Relaxed point defects in NaSn2TlK2O6 (Cm)

Each is one defect in a periodic cell, named by the atoms that it adds and removes. Nearby atoms may have rearranged, and its site needn't be the most stable one. Unless it was free, the lattice is the bulk crystal's, which may come from another functional.

K in place of one O atom (K11Na5O29Sn10Tl5, charge -3), loosely relaxed in r2SCAN:
60
Lattice="0 -9.8428 0 -7.6374 0 6.4875 -6.5226 -4.9214 -6.3293" pbc="T T T"
O -5.444 -12.917 -5.216
O -5.75 -9.845 -5.218
O -5.443 -6.781 -5.219
K -7.414 -6.627 -3.368
K -7.434 -13.052 -3.334
K -4.746 -11.425 -3.14
K -4.744 -8.245 -3.119
Tl -7.615 -9.856 -2.717
Tl -4.722 -4.91 -2.652
O -6.927 -11.437 -1.175
O -3.55 -9.839 -1.177
O -6.98 -8.235 -1.217
O -3.63 -6.791 -1.226
O -3.641 -3.048 -1.242
O -9.664 -12.768 -1.021
O -12.368 -11.641 -0.982
O -9.391 -9.855 -0.956
O -12.389 -8.052 -0.987
O -9.696 -6.94 -1.048
K -8.26 -4.954 -1.005
O -12.078 -4.923 -0.944
Sn -2.716 -8.215 -0.135
Sn -2.724 -1.627 -0.141
Na -5.697 -9.821 0.015
Sn -5.573 -3.3 0.04
Sn -8.548 -11.458 0.127
Sn -8.563 -8.228 0.118
Sn -5.542 -6.511 0.059
Na -14.084 -4.928 0.145
Na -2.736 -4.919 0.057
Sn -11.312 -13.148 0.166
Sn -14.123 -11.488 0.174
Na -11.341 -9.844 0.207
Sn -14.139 -8.208 0.176
Sn -11.314 -6.546 0.159
O -1.982 -9.846 1.035
O -1.738 -6.794 1.038
O -1.758 -3.056 1.041
O -4.475 -8.109 1.107
O -10.397 -4.925 1.146
O -4.485 -1.715 1.094
O -10.334 -11.645 1.332
O -7.792 -9.838 1.258
O -10.347 -8.047 1.32
O -7.563 -6.935 1.324
O -4.678 -4.92 1.294
O -7.541 -2.905 1.327
Na -8.198 -4.915 1.517
Tl -3.807 -9.825 2.668
Tl -9.532 -9.847 3.023
K -3.757 -6.546 3.146
K -3.73 -3.3 3.097
K -6.62 -8.29 3.329
K -6.607 -1.557 3.34
K -9.504 -6.53 3.365
K -9.504 -3.317 3.375
Tl -6.409 -4.917 3.797
O -8.532 -8.042 5.304
O -8.312 -4.928 5.331
O -8.536 -1.807 5.308

K in place of one O atom (K11Na5O29Sn10Tl5, charge +2, atomic moments summing to 0.7 μB), loosely relaxed in r2SCAN:
60
Lattice="0 -9.8428 0 -7.6374 0 6.4875 -6.5226 -4.9214 -6.3293" pbc="T T T"
O -5.742 -9.841 -5.2
O -5.342 -6.901 -5.158
K -6.125 -4.577 -5.134
Tl -7.53 -9.807 -3.455
K -10.361 -11.358 -2.992
K -10.363 -8.263 -2.958
K -4.685 -8.229 -3.003
K -7.519 -6.498 -2.978
K -4.685 -11.36 -2.949
K -7.635 -13.157 -2.827
Tl -4.504 -4.891 -2.439
O -9.467 -12.89 -1.05
O -1.11 -1.916 -1.078
O -12.385 -11.704 -0.962
O -6.622 -11.664 -0.984
O -9.171 -9.815 -1.037
O -3.524 -9.825 -0.984
O -12.381 -7.966 -1.048
O -6.641 -7.951 -0.998
O -9.523 -6.71 -1.032
O -3.877 -6.65 -0.962
O -6.342 -4.89 -0.97
O -3.893 -3.115 -0.951
O -12.184 -4.888 -0.942
Sn -11.172 -13.118 0.033
Sn -8.408 -11.43 0.043
Na -11.341 -9.808 0.02
Sn -8.446 -8.155 0.019
Na -5.635 -9.804 0.058
Sn -2.805 -8.18 0.084
Sn -11.308 -6.55 0.097
Na -8.484 -4.911 0.099
Sn -2.788 -1.632 0.104
Sn -14.112 -8.164 0.155
Sn -5.653 -6.553 0.189
Na -2.791 -4.879 0.209
Sn -5.648 -3.231 0.204
O -10.182 -11.59 1.197
O -7.721 -9.796 1.232
O -10.199 -8.039 1.192
O -10.569 -4.9 1.203
O -2.11 -9.821 1.271
O -4.549 -7.98 1.267
O -1.635 -6.805 1.255
O -7.435 -6.708 1.258
O -4.925 -4.895 1.315
O -7.433 -3.071 1.265
O -1.709 -3.064 1.252
O -4.554 -1.798 1.289
Tl -9.618 -9.796 2.69
Tl -3.882 -9.847 2.984
Tl -6.737 -4.877 3.066
K -6.624 -8.202 3.228
K -9.509 -6.487 3.239
K -6.634 -1.577 3.235
K -9.501 -3.28 3.284
Na -7.929 -9.84 5.196
O -8.729 -7.882 5.396
O -8.438 -4.84 5.389
Sn -7.653 -6.414 6.383

K in place of one O atom (K11Na5O29Sn10Tl5, charge -2, atomic moments summing to 0.7 μB), loosely relaxed in r2SCAN:
60
Lattice="0 -9.8428 0 -7.6374 0 6.4875 -6.5226 -4.9214 -6.3293" pbc="T T T"
Sn -6.502 -8.201 -6.306
O -5.432 -12.917 -5.22
O -5.759 -9.843 -5.224
O -5.431 -6.778 -5.217
K -7.401 -6.638 -3.367
K -7.429 -13.044 -3.345
K -4.737 -11.416 -3.148
K -4.731 -8.264 -3.129
Tl -7.61 -9.848 -2.699
Tl -4.728 -4.911 -2.649
O -6.925 -11.45 -1.172
O -3.539 -9.843 -1.162
O -6.953 -8.227 -1.194
O -3.64 -6.802 -1.223
O -3.652 -3.041 -1.232
O -9.663 -12.771 -1.031
O -12.372 -11.623 -0.988
O -9.383 -9.85 -0.956
O -12.384 -8.066 -0.988
O -9.684 -6.931 -1.043
O -12.062 -4.923 -0.954
K -8.254 -4.946 -1.035
Sn -2.709 -8.211 -0.144
Sn -2.714 -1.634 -0.147
Na -5.697 -9.831 -0.002
Sn -5.583 -3.302 0.043
Sn -8.545 -11.456 0.125
Sn -8.553 -8.228 0.12
Sn -5.558 -6.52 0.05
Na -2.755 -4.92 0.082
Sn -11.311 -13.146 0.154
Sn -14.129 -11.491 0.179
Na -11.334 -9.843 0.214
Sn -11.311 -6.545 0.155
Na -14.079 -4.927 0.151
O -1.747 -6.798 1.044
O -1.76 -3.049 1.048
O -2.008 -9.845 1.06
O -4.494 -8.102 1.091
O -4.496 -1.731 1.084
O -10.414 -4.924 1.167
O -10.323 -11.658 1.323
O -7.79 -9.839 1.268
O -10.325 -8.034 1.321
O -7.521 -6.927 1.301
O -4.716 -4.922 1.318
O -7.517 -2.907 1.314
Na -8.202 -4.915 1.504
Tl -3.836 -9.84 2.622
Tl -9.534 -9.847 3.016
K -3.758 -6.539 3.136
K -3.745 -3.307 3.112
K -6.622 -8.282 3.341
K -6.613 -1.555 3.345
K -9.503 -6.523 3.371
K -9.503 -3.32 3.379
Tl -6.441 -4.917 3.817
O -8.528 -8.047 5.303
O -8.325 -4.923 5.338
O -8.53 -1.801 5.309

K in place of one Sn atom (K11Na5O30Sn9Tl5, charge -3), loosely relaxed in r2SCAN:
60
Lattice="0 -9.8428 0 -7.6374 0 6.4875 -6.5226 -4.9214 -6.3293" pbc="T T T"
Na -6.528 -14.656 -6.3
K -6.531 -11.522 -6.301
Sn -6.531 -8.084 -6.312
O -5.428 -6.601 -5.245
O -5.727 -9.45 -5.016
Tl -7.596 -9.905 -3.621
Tl -4.558 -4.964 -3.497
K -7.428 -13.226 -3.116
K -4.726 -11.374 -3.13
K -7.45 -6.514 -3.092
K -4.642 -8.191 -3.038
Tl -10.252 -4.898 -2.769
O -12.095 -11.786 -1.199
O -1.383 -8.263 -1.247
O -9.44 -13.038 -1.085
O -6.697 -11.702 -1.095
O -6.739 -7.986 -1.08
O -9.55 -6.755 -1.099
O -6.443 -4.935 -1.065
O -3.897 -3.043 -1.078
O -3.69 -9.892 -1.026
O -9.286 -9.836 -1.021
O -12.38 -7.971 -1.009
O -3.928 -6.791 -0.994
O -12.043 -4.957 -1.033
O -1.098 -1.685 -1.018
Na -2.847 -4.945 -0.102
Sn -8.466 -11.474 0.032
Na -5.718 -9.856 0.024
Sn -11.255 -13.12 0.077
Sn -8.485 -8.235 0.069
Sn -11.277 -6.573 0.105
Sn -5.694 -6.557 0.092
Sn -5.682 -3.315 0.053
Sn -2.911 -1.637 0.119
Sn -2.941 -8.216 0.158
Na -8.424 -4.933 0.164
Na -11.307 -9.854 0.296
O -4.911 -4.916 1.15
O -10.218 -11.704 1.152
O -7.721 -9.856 1.164
O -2.118 -9.879 1.213
O -4.766 -8.08 1.222
O -10.252 -7.97 1.222
O -7.485 -6.78 1.209
O -10.467 -4.962 1.188
O -7.446 -3.065 1.188
O -1.799 -3.076 1.189
O -4.658 -1.873 1.237
O -2.091 -6.836 1.394
O -12.783 -13.194 1.486
K -6.662 -8.316 3.18
K -3.845 -6.508 3.23
K -3.819 -3.404 3.219
K -9.45 -3.245 3.211
K -6.623 -1.586 3.151
K -9.377 -6.497 3.299
Tl -9.523 -9.9 3.798
Tl -6.55 -4.975 3.855
O -8.419 -4.541 5.199

K in place of one Sn atom (K11Na5O30Sn9Tl5, charge -2, atomic moments summing to 0.8 μB), loosely relaxed in r2SCAN:
60
Lattice="0 -9.8428 0 -7.6374 0 6.4875 -6.5226 -4.9214 -6.3293" pbc="T T T"
Na -6.52 -14.657 -6.28
K -6.512 -11.53 -6.305
Sn -6.545 -8.072 -6.304
O -5.433 -6.624 -5.227
O -5.151 -13.185 -4.989
O -5.798 -9.469 -4.935
Tl -7.652 -9.912 -3.689
Tl -4.556 -4.968 -3.503
K -7.439 -13.24 -3.102
K -4.713 -11.375 -3.11
K -7.451 -6.498 -3.084
K -4.633 -8.178 -3.018
Tl -10.259 -4.914 -2.745
O -12.087 -11.778 -1.178
O -1.377 -8.243 -1.21
O -9.445 -13.048 -1.08
O -6.697 -11.693 -1.126
O -9.23 -9.842 -1.109
O -6.726 -7.992 -1.11
O -9.556 -6.761 -1.097
O -6.432 -4.933 -1.076
O -3.884 -3.037 -1.077
O -3.681 -9.885 -1.028
O -12.396 -7.997 -0.974
O -3.907 -6.78 -0.986
O -12.045 -4.961 -1.018
O -1.117 -1.679 -0.987
Na -2.86 -4.931 -0.126
Sn -8.454 -11.483 0.019
Na -5.721 -9.856 0.013
Sn -8.464 -8.235 0.047
Sn -5.674 -3.313 0.04
Sn -11.251 -13.124 0.084
Sn -11.281 -6.579 0.11
Sn -5.693 -6.549 0.081
Sn -2.93 -1.631 0.133
Sn -2.948 -8.211 0.162
Na -8.413 -4.936 0.168
Na -11.296 -9.874 0.267
O -10.204 -11.702 1.145
O -7.73 -9.858 1.135
O -4.908 -4.914 1.139
O -2.125 -9.856 1.215
O -4.75 -8.074 1.211
O -10.248 -7.996 1.193
O -7.474 -6.787 1.192
O -10.464 -4.974 1.2
O -7.432 -3.061 1.167
O -1.801 -3.095 1.222
O -4.669 -1.86 1.233
O -2.081 -6.76 1.413
K -6.626 -1.591 3.141
K -6.644 -8.313 3.157
K -3.881 -6.522 3.232
K -3.863 -3.397 3.212
K -9.441 -3.244 3.214
K -9.379 -6.508 3.285
Tl -9.498 -9.89 3.819
Tl -6.563 -4.986 3.859
O -8.415 -4.539 5.233

Na in place of one O atom (K10Na6O29Sn10Tl5, charge +1), loosely relaxed in r2SCAN:
60
Lattice="0 -9.8428 0 -7.6374 0 6.4875 -6.5226 -4.9214 -6.3293" pbc="T T T"
O -5.491 -12.973 -5.297
O -5.861 -9.842 -5.311
O -5.488 -6.708 -5.296
Tl -4.909 -4.927 -3.755
K -4.727 -11.412 -3.287
K -4.741 -8.291 -3.292
K -7.607 -13.126 -3.099
K -7.615 -6.559 -3.078
K -10.453 -11.467 -2.937
K -10.456 -8.216 -2.909
Tl -7.434 -9.86 -2.434
O -3.957 -6.88 -1.197
O -12.428 -11.678 -1.054
O -3.634 -9.846 -1.113
O -12.435 -8.009 -1.059
O -3.977 -2.964 -1.147
O -9.527 -12.944 -0.985
O -6.799 -11.651 -0.968
O -9.28 -9.856 -0.974
O -6.828 -8.095 -0.985
O -9.529 -6.751 -0.983
O -12.087 -4.926 -1.033
Na -3.09 -4.923 -0.905
Sn -11.352 -13.12 0.027
Sn -2.876 -8.19 -0.035
Sn -11.348 -6.575 0.027
Sn -5.68 -6.509 0.044
Sn -2.86 -1.631 -0.019
Na -11.39 -9.849 0.14
Na -5.685 -9.835 0.148
Sn -5.646 -3.293 0.12
Sn -8.564 -11.506 0.221
Sn -8.57 -8.2 0.225
Na -8.576 -4.933 0.162
O -2.144 -9.829 1.119
O -1.75 -6.87 1.078
O -1.74 -2.954 1.092
O -10.365 -11.707 1.246
O -10.378 -8.001 1.238
O -4.619 -7.972 1.18
O -4.601 -1.818 1.223
O -7.801 -9.859 1.276
O -7.486 -6.756 1.296
O -10.699 -4.926 1.271
O -4.731 -4.876 1.274
O -7.459 -3.117 1.288
Na -2.458 -4.911 1.436
Tl -3.911 -9.826 2.834
Tl -6.722 -4.937 3.118
K -9.567 -6.521 3.229
K -9.56 -3.333 3.241
K -6.713 -8.294 3.29
K -6.71 -1.55 3.292
Tl -9.524 -9.841 3.566
O -8.741 -8.034 5.258
O -8.494 -4.918 5.296
O -8.745 -1.806 5.265
Na -7.7 -9.835 6.385
Sn -7.675 -6.56 6.402
Sn -7.676 -3.281 6.404

Na in place of one O atom (K10Na6O29Sn10Tl5, charge +3), loosely relaxed in r2SCAN:
60
Lattice="0 -9.8428 0 -7.6374 0 6.4875 -6.5226 -4.9214 -6.3293" pbc="T T T"
O -5.486 -12.984 -5.27
O -5.866 -9.843 -5.282
O -5.488 -6.705 -5.268
Tl -4.895 -4.923 -3.77
K -4.643 -11.406 -3.258
K -7.556 -13.135 -3.158
K -4.643 -8.278 -3.249
K -7.556 -6.559 -3.169
K -10.385 -11.452 -2.974
K -10.388 -8.234 -2.97
Tl -10.3 -4.923 -2.905
Tl -7.421 -9.843 -2.651
Na -3.25 -4.916 -1.273
O -6.8 -11.647 -1.076
O -9.296 -9.842 -1.063
O -3.599 -9.842 -1.058
O -6.798 -8.032 -1.08
O -3.998 -6.937 -1.058
O -4.004 -2.899 -1.067
O -9.562 -12.97 -1.03
O -12.479 -11.655 -1.027
O -12.48 -8.033 -1.032
O -9.561 -6.718 -1.025
O -12.076 -4.923 -1.045
Sn -11.365 -13.095 0.046
Sn -11.364 -6.595 0.046
Sn -0.081 -6.566 0.002
Sn -0.085 -3.28 0
Sn -8.586 -11.467 0.132
Na -5.659 -9.84 0.149
Sn -8.588 -8.217 0.133
Sn -2.841 -8.243 0.085
Sn -5.668 -3.017 0.149
Sn -2.84 -1.6 0.081
Na -11.377 -9.844 0.233
Sn -5.664 -6.823 0.151
Na -8.595 -4.921 0.278
O -5.116 -4.919 0.617
Na -2.813 -4.927 1.029
O -10.351 -11.698 1.203
O -7.786 -9.842 1.168
O -2.049 -9.844 1.159
O -10.353 -7.991 1.203
O -7.459 -6.768 1.169
O -1.796 -6.814 1.164
O -7.461 -3.074 1.165
O -1.803 -3.035 1.156
O -4.593 -8.067 1.326
O -10.726 -4.923 1.276
O -4.593 -1.776 1.327
K -6.68 -8.293 3.226
K -9.422 -6.555 3.155
K -9.425 -3.291 3.16
K -6.679 -1.551 3.22
Tl -9.457 -9.842 3.723
Tl -6.624 -4.924 3.721
O -8.757 -8.007 5.338
O -8.505 -4.923 5.296
O -8.758 -1.837 5.339
Na -7.673 -9.846 6.387

Na in place of one O atom (K10Na6O29Sn10Tl5, charge -1), loosely relaxed in r2SCAN:
60
Lattice="0 -9.8428 0 -7.6374 0 6.4875 -6.5226 -4.9214 -6.3293" pbc="T T T"
Sn -6.515 -8.163 -6.225
Sn -6.529 -11.543 -6.108
O -5.447 -6.711 -5.18
Na -5.997 -4.606 -5.207
O -5.66 -9.597 -5.015
Tl -7.535 -9.848 -3.423
K -4.622 -11.344 -3.052
K -7.489 -6.455 -3.115
K -7.654 -13.124 -2.992
K -4.625 -8.19 -3.043
Tl -10.313 -4.924 -2.595
Tl -4.58 -4.848 -2.558
O -6.617 -11.651 -1.095
O -12.36 -11.52 -1.142
O -9.197 -9.802 -1.081
O -6.674 -7.933 -1.122
O -1.205 -7.854 -1.1
O -9.571 -6.751 -1.105
O -3.955 -6.602 -1.081
O -12.166 -5.098 -1.107
O -9.524 -12.893 -1.006
O -3.565 -9.834 -1.016
O -12.392 -8.038 -0.954
O -6.42 -4.871 -1.049
O -3.897 -3.11 -1.032
Sn -8.386 -11.414 -0.019
Na -5.619 -9.809 0.037
Sn -8.433 -8.16 -0.036
Na -11.324 -9.828 0.114
Sn -2.857 -8.174 0.092
Sn -5.688 -6.527 0.131
Na -2.819 -4.9 0.133
Sn -5.665 -3.24 0.148
Sn -2.801 -1.604 0.089
Sn -11.323 -6.583 0.155
Na -8.45 -4.9 0.203
Sn -11.267 -13.017 0.252
O -7.656 -9.772 1.142
O -1.852 -9.816 1.066
O -10.189 -8.09 1.172
O -4.663 -8.008 1.151
O -7.465 -6.765 1.179
O -10.443 -5.128 1.243
O -4.948 -4.888 1.207
O -7.448 -3.009 1.16
O -4.57 -1.811 1.222
O -10.027 -11.426 1.274
O -2.076 -6.712 1.319
O -1.783 -3.058 1.256
Tl -9.449 -9.75 2.746
K -6.549 -8.215 3.171
K -3.894 -6.477 3.244
K -9.421 -3.356 3.165
K -3.842 -3.387 3.22
K -6.581 -1.658 3.157
K -9.416 -6.503 3.259
Tl -6.679 -4.927 3.843
Na -7.989 -9.852 5.375
O -8.765 -2.012 5.365
O -8.357 -4.941 5.584

Na in place of one O atom (K10Na6O29Sn10Tl5, charge -3), loosely relaxed in r2SCAN:
60
Lattice="0 -9.8428 0 -7.6374 0 6.4875 -6.5226 -4.9214 -6.3293" pbc="T T T"
O -5.476 -12.89 -5.284
O -5.731 -9.845 -5.315
O -5.479 -6.8 -5.277
K -7.358 -12.909 -3.415
K -7.357 -6.741 -3.433
K -4.677 -11.396 -3.251
K -4.671 -8.278 -3.247
K -10.236 -11.523 -3.017
K -10.236 -8.175 -3.046
Tl -4.852 -4.907 -2.584
Tl -7.521 -9.835 -2.538
Na -8.244 -4.918 -1.347
O -3.725 -3.044 -1.252
O -3.589 -9.851 -1.196
O -3.728 -6.835 -1.222
O -12.303 -8.012 -1.057
O -12.302 -11.677 -1.049
O -6.902 -11.464 -1.024
O -6.913 -8.199 -1.042
O -12.063 -4.915 -0.963
O -9.321 -9.842 -0.915
O -9.502 -6.699 -0.861
O -9.497 -12.979 -0.845
Sn -2.738 -8.212 -0.107
Sn -2.76 -1.652 -0.121
Na -11.331 -9.84 0.125
Na -5.65 -9.833 0.118
Sn -11.336 -6.539 0.15
Sn -5.604 -6.53 0.088
Na -2.786 -4.929 0.101
Sn -5.636 -3.304 0.069
Sn -11.326 -13.144 0.162
Na -14.088 -4.929 0.151
Sn -8.547 -11.475 0.263
Sn -8.538 -8.195 0.253
Na -8.536 -4.916 0.933
O -1.981 -9.86 0.976
O -1.719 -6.758 0.954
O -1.732 -3.091 0.956
O -4.484 -1.769 1.133
O -4.456 -8.075 1.159
O -10.361 -11.65 1.334
O -7.766 -9.836 1.327
O -10.357 -8.024 1.309
O -10.674 -4.925 1.326
O -7.569 -6.853 1.482
O -4.686 -4.94 1.482
O -7.564 -2.978 1.471
Tl -3.714 -9.851 2.753
Tl -6.515 -4.935 3.228
K -6.539 -8.33 3.32
K -6.553 -1.529 3.333
Tl -9.419 -9.844 3.42
K -9.547 -6.462 3.361
K -9.531 -3.384 3.353
O -8.568 -8.066 5.218
O -8.578 -1.792 5.231
O -8.349 -4.919 5.281
Sn -7.586 -6.543 6.381
Sn -7.582 -3.305 6.385

Na in place of one O atom (K10Na6O29Sn10Tl5, charge +2, atomic moments summing to 0.6 μB), loosely relaxed in r2SCAN:
60
Lattice="0 -9.8428 0 -7.6374 0 6.4875 -6.5226 -4.9214 -6.3293" pbc="T T T"
O -5.479 -12.985 -5.283
O -5.864 -9.841 -5.299
O -5.48 -6.7 -5.283
Tl -4.864 -4.92 -3.769
K -4.665 -11.403 -3.261
K -4.667 -8.28 -3.255
K -7.544 -13.146 -3.112
K -7.543 -6.545 -3.12
K -10.401 -11.435 -3.022
K -10.404 -8.251 -3.019
Tl -10.315 -4.923 -2.963
Tl -7.427 -9.844 -2.579
Na -3.212 -4.925 -1.2
O -9.572 -12.956 -1.055
O -3.618 -9.842 -1.08
O -12.483 -8.027 -1.05
O -3.987 -6.918 -1.098
O -9.572 -6.731 -1.053
O -12.092 -4.922 -1.067
O -3.985 -2.927 -1.106
O -12.481 -11.659 -1.044
O -6.802 -11.619 -1.042
O -9.302 -9.843 -1.048
O -6.803 -8.06 -1.043
Sn -11.362 -13.1 0.024
Sn -11.362 -6.587 0.023
Sn -0.077 -6.578 -0.01
Sn -0.081 -3.264 -0.011
Sn -8.575 -11.477 0.145
Sn -8.579 -8.209 0.145
Sn -2.88 -8.235 0.072
Sn -5.674 -6.681 0.127
Sn -5.677 -3.166 0.12
Sn -2.88 -1.61 0.069
Na -11.371 -9.844 0.208
Na -5.674 -9.841 0.168
Na -8.574 -4.925 0.218
O -4.902 -4.923 0.984
Na -2.632 -4.925 1.116
O -10.361 -11.704 1.192
O -7.817 -9.841 1.201
O -2.092 -9.844 1.151
O -10.366 -7.984 1.191
O -1.771 -6.865 1.166
O -7.488 -6.759 1.197
O -10.704 -4.922 1.236
O -7.489 -3.085 1.192
O -1.775 -2.981 1.163
O -4.629 -8.029 1.274
O -4.631 -1.817 1.27
K -6.677 -8.288 3.198
K -9.452 -6.551 3.156
K -9.454 -3.293 3.163
K -6.676 -1.557 3.189
Tl -9.462 -9.842 3.722
Tl -6.655 -4.923 3.675
O -8.768 -8.011 5.324
O -8.527 -4.922 5.325
O -8.766 -1.828 5.327
Na -7.695 -9.84 6.393

Na in place of one O atom (K10Na6O29Sn10Tl5, charge -2, atomic moments summing to 0.6 μB), loosely relaxed in r2SCAN:
60
Lattice="0 -9.8428 0 -7.6374 0 6.4875 -6.5226 -4.9214 -6.3293" pbc="T T T"
O -5.479 -12.89 -5.272
O -5.738 -9.845 -5.302
O -5.476 -6.801 -5.271
K -7.358 -12.926 -3.411
K -7.35 -6.739 -3.417
K -4.666 -11.395 -3.257
K -4.665 -8.289 -3.249
K -10.235 -11.511 -3.033
K -10.241 -8.185 -3.045
Tl -4.833 -4.911 -2.561
Tl -7.524 -9.839 -2.546
Na -8.281 -4.917 -1.342
O -3.716 -3.049 -1.252
O -3.57 -9.852 -1.178
O -3.714 -6.821 -1.239
O -12.305 -11.674 -1.045
O -6.902 -11.473 -1.035
O -6.909 -8.204 -1.041
O -12.309 -8.013 -1.048
O -12.038 -4.92 -0.966
O -9.501 -12.975 -0.857
O -9.319 -9.841 -0.92
O -9.5 -6.701 -0.87
Sn -2.737 -8.197 -0.136
Sn -2.744 -1.664 -0.14
Na -11.331 -9.842 0.133
Na -5.661 -9.84 0.08
Sn -5.622 -6.542 0.088
Na -2.789 -4.925 0.14
Sn -5.65 -3.294 0.081
Sn -11.333 -13.147 0.166
Sn -8.541 -8.201 0.248
Sn -11.328 -6.538 0.161
Na -14.083 -4.93 0.155
Sn -8.542 -11.469 0.252
O -2.015 -9.851 1.003
O -1.729 -6.779 0.969
Na -8.523 -4.91 0.952
O -1.738 -3.071 0.979
O -4.478 -8.071 1.131
O -4.49 -1.777 1.114
O -10.342 -11.664 1.324
O -7.766 -9.835 1.329
O -10.34 -8.017 1.313
O -10.669 -4.921 1.347
O -7.514 -6.856 1.439
O -7.514 -2.97 1.439
O -4.741 -4.933 1.473
Tl -3.748 -9.85 2.68
K -6.554 -8.317 3.34
Tl -6.52 -4.925 3.281
K -6.562 -1.527 3.344
Tl -9.426 -9.844 3.389
K -9.532 -6.467 3.353
K -9.524 -3.379 3.353
O -8.566 -8.071 5.231
O -8.571 -1.784 5.239
O -8.361 -4.922 5.291
Sn -7.585 -6.54 6.393
Sn -7.59 -3.309 6.397

Na in place of one Sn atom (K10Na6O30Sn9Tl5, charge -3), loosely relaxed in r2SCAN:
60
Lattice="0 -9.8428 0 -7.6374 0 6.4875 -6.5226 -4.9214 -6.3293" pbc="T T T"
Na -6.529 -14.665 -6.29
Na -6.536 -11.533 -6.316
O -5.439 -6.65 -5.228
O -5.256 -13.127 -5.053
O -5.747 -9.582 -5.088
Tl -7.586 -9.939 -3.676
Tl -4.609 -4.921 -3.521
K -4.687 -11.363 -3.175
K -7.432 -13.206 -3.146
K -4.673 -8.219 -3.071
K -7.466 -6.528 -3.09
Tl -10.242 -4.904 -2.715
O -1.272 -8.198 -1.189
O -9.502 -13.01 -1.074
O -12.217 -11.735 -1.117
O -6.708 -11.703 -1.095
O -6.737 -7.986 -1.072
O -9.563 -6.749 -1.083
O -6.457 -4.934 -1.067
O -3.891 -3.033 -1.094
O -3.643 -9.869 -1.046
O -9.303 -9.837 -0.998
O -12.391 -7.975 -1.005
O -3.916 -6.794 -1.038
O -12.052 -4.951 -1.028
O -1.09 -1.727 -1.034
Na -2.83 -4.951 -0.111
Sn -8.475 -11.472 0.047
Na -5.693 -9.845 0.026
Sn -5.682 -3.312 0.039
Sn -0.014 -3.219 0.011
Sn -11.318 -13.085 0.097
Sn -8.484 -8.235 0.082
Sn -2.884 -8.182 0.136
Sn -11.294 -6.576 0.117
Sn -5.682 -6.555 0.075
Sn -2.899 -1.633 0.111
Na -8.442 -4.922 0.183
Na -11.333 -9.872 0.282
O -4.891 -4.916 1.124
O -10.23 -11.709 1.188
O -7.71 -9.855 1.167
O -2.109 -9.871 1.202
O -10.26 -7.968 1.234
O -4.708 -8.046 1.211
O -7.476 -6.78 1.21
O -10.521 -4.942 1.206
O -7.45 -3.066 1.184
O -1.794 -3.082 1.181
O -4.649 -1.872 1.222
O -1.971 -6.783 1.307
K -6.604 -1.593 3.141
K -6.642 -8.295 3.191
K -3.833 -6.51 3.221
K -3.818 -3.413 3.216
K -9.422 -3.261 3.247
K -9.413 -6.49 3.347
Tl -9.462 -9.852 3.829
Tl -6.561 -5.01 3.888
O -8.406 -4.667 5.255

Na in place of one Sn atom (K10Na6O30Sn9Tl5, charge -2, atomic moments summing to 0.8 μB), loosely relaxed in r2SCAN:
60
Lattice="0 -9.8428 0 -7.6374 0 6.4875 -6.5226 -4.9214 -6.3293" pbc="T T T"
Na -6.524 -14.658 -6.272
Sn -6.541 -8.118 -6.312
O -5.45 -6.663 -5.226
O -5.255 -13.119 -5.046
O -5.799 -9.593 -5.006
Tl -7.633 -9.947 -3.76
Tl -4.602 -4.923 -3.529
K -7.434 -13.234 -3.126
K -4.666 -11.369 -3.148
K -4.661 -8.199 -3.054
K -7.462 -6.51 -3.082
Tl -10.246 -4.916 -2.693
O -9.509 -13.013 -1.069
O -12.216 -11.723 -1.099
O -6.712 -11.695 -1.132
O -3.636 -9.87 -1.057
O -9.253 -9.839 -1.084
O -1.284 -8.172 -1.141
O -6.727 -7.996 -1.101
O -9.568 -6.754 -1.082
O -6.453 -4.933 -1.065
O -3.882 -3.032 -1.087
O -12.4 -8 -0.975
O -3.903 -6.796 -1.016
O -12.056 -4.953 -1.019
O -1.117 -1.72 -1.007
Na -2.845 -4.943 -0.144
Sn -8.467 -11.475 0.03
Na -5.704 -9.852 0.011
Sn -5.676 -3.311 0.029
Sn -11.315 -13.085 0.105
Sn -8.469 -8.234 0.06
Sn -2.91 -8.191 0.145
Sn -11.295 -6.576 0.12
Sn -5.687 -6.55 0.07
Sn -2.924 -1.633 0.125
Na -14.148 -11.537 0.167
Na -8.434 -4.922 0.187
Na -11.319 -9.875 0.271
O -7.724 -9.856 1.142
O -4.882 -4.916 1.117
O -10.219 -11.699 1.18
O -2.124 -9.858 1.202
O -10.256 -7.985 1.21
O -4.701 -8.048 1.212
O -7.47 -6.788 1.194
O -10.513 -4.948 1.21
O -7.439 -3.057 1.16
O -1.787 -3.107 1.213
O -4.663 -1.86 1.22
O -1.93 -6.738 1.315
K -6.609 -1.599 3.133
K -6.623 -8.299 3.163
K -3.865 -6.522 3.232
K -3.858 -3.405 3.212
K -9.409 -3.26 3.24
K -9.415 -6.5 3.329
Tl -9.428 -9.84 3.863
Tl -6.573 -5.02 3.885
O -8.395 -4.66 5.296
